Relaxed surfaces of TaMn2Fe6 (Cmc21)

Miller indices refer to the conventional cell with roughly a = 14.3 Å, b = 8.3 Å, c = 7.8 Å. A slab's termination, or an adsorbate's site, needn't be the most stable one. Unless it was free, the lattice is the bulk crystal's, which may come from another functional.

A (001) slab (48 Fe, 16 Mn and 8 Ta atoms, net moment 140.3 μB), relaxed in r2SCAN with the first 24 atoms held:
72
Lattice="8.3258 0 0 4.1629 7.2018 0 0 0 29.0673" pbc="T T F"
Mn 5.566 0 12.821
Ta 9.71 2.399 12.833
Ta 5.547 4.803 12.833
Fe 0.004 0 13.334
Fe 4.162 2.403 13.339
Fe 8.325 4.799 13.339
Mn 2.782 0 13.788
Mn 6.938 2.404 13.803
Mn 2.775 4.798 13.803
Fe 6.914 0 15.288
Fe 4.872 1.188 15.28
Fe 9.02 1.222 15.264
Fe 2.76 2.397 15.267
Fe 4.874 3.623 15.277
Fe 9.037 3.578 15.277
Fe 6.923 4.804 15.267
Fe 4.857 5.98 15.264
Fe 9.035 6.013 15.28
Mn 2.76 0 16.728
Ta 6.941 2.399 16.74
Ta 2.778 4.803 16.74
Fe 8.322 0 17.241
Fe 4.164 2.403 17.246
Fe 8.327 4.799 17.246
Fe 6.907 0 7.523
Fe 4.863 1.194 7.471
Fe 9.009 1.216 7.466
Fe 2.754 2.407 7.485
Fe 4.86 3.626 7.522
Fe 9.023 3.576 7.522
Fe 6.917 4.795 7.485
Fe 4.846 5.986 7.466
Fe 9.025 6.007 7.471
Mn 2.764 0 8.966
Ta 6.934 2.4 8.965
Ta 11.097 4.802 8.965
Fe 0.006 0 9.396
Fe 4.155 2.382 9.407
Fe 8.318 4.82 9.407
Mn 5.541 0 9.912
Mn 1.386 2.398 9.921
Mn 5.549 4.803 9.921
Fe 1.413 0 11.39
Fe 3.456 1.187 11.382
Fe 7.632 1.219 11.355
Fe 5.565 2.397 11.36
Fe 3.45 3.621 11.37
Fe 7.613 3.581 11.37
Fe 9.727 4.805 11.36
Fe 3.469 5.983 11.355
Fe 7.619 6.015 11.382
Mn 5.55 0 17.682
Mn 9.714 2.404 17.69
Mn 5.551 4.797 17.69
Fe 1.411 0 19.195
Fe 3.469 1.199 19.211
Fe 7.635 1.209 19.188
Fe 5.556 2.389 19.187
Fe 3.452 3.62 19.178
Fe 7.615 3.581 19.178
Fe 9.719 4.813 19.187
Fe 3.473 5.993 19.188
Fe 7.632 6.003 19.211
Mn 5.564 0 20.494
Ta 9.71 2.41 20.507
Ta 5.547 4.792 20.507
Fe 0.048 0 21.228
Fe 4.138 2.447 21.23
Fe 8.301 4.755 21.23
Mn 2.769 0 21.433
Mn 6.941 2.407 21.439
Mn 2.778 4.795 21.439
